Relaxed surfaces of Li9Zn7N8 (F-43m)

Miller indices refer to the conventional cell with roughly a = 9.7 Å. A slab's termination, or an adsorbate's site, needn't be the most stable one. Unless it was free, the lattice is the bulk crystal's, which may come from another functional.

A (111) slab (18 Li, 16 N and 14 Zn atoms), relaxed in r2SCAN with the first 24 atoms held:
48
Lattice="6.8514 0 0 -3.4257 5.9335 0 0 0 23.9002" pbc="T T F"
Li 0 0 9.878
Li -1.651 3.002 9.928
Li 1.651 3.002 9.928
Li 0 5.862 9.928
N 0 1.955 10.569
N 3.426 1.978 10.579
N -1.732 4.956 10.569
N 1.732 4.956 10.569
Zn 1.693 0.977 11.26
Zn 5.159 0.977 11.26
Li 0 3.956 11.276
Zn 3.426 3.979 11.26
Li 0 2.049 12.624
Li -1.651 4.909 12.624
Li 1.651 4.909 12.624
Li 3.426 1.978 12.675
N 1.715 0.99 13.373
N 5.136 0.99 13.373
N 0 3.956 13.398
N 3.426 3.953 13.373
Zn 0 0 14.073
Zn -1.693 2.978 14.089
Zn 1.693 2.978 14.089
Zn 0 5.91 14.089
Li 1.724 0.995 6.972
Li 5.128 0.995 6.972
Li 3.426 3.943 6.972
Li 0 3.956 6.988
N 0 0 7.776
N 3.426 0.002 7.811
N 1.715 2.966 7.811
N 5.137 2.966 7.811
Zn 0 1.968 8.463
Zn 3.426 1.978 8.49
Zn -1.721 4.949 8.463
Zn 1.721 4.949 8.463
Li 1.862 1.075 15.541
Li 4.989 1.075 15.541
Li 3.426 3.784 15.541
Li 0 3.956 15.454
N 0 0 16.24
N -1.695 2.977 16.217
N 1.695 2.977 16.217
N 0 5.912 16.217
Zn 0 1.992 16.693
Zn -1.701 4.938 16.693
Zn 1.701 4.938 16.693
Li 3.426 1.978 17.049
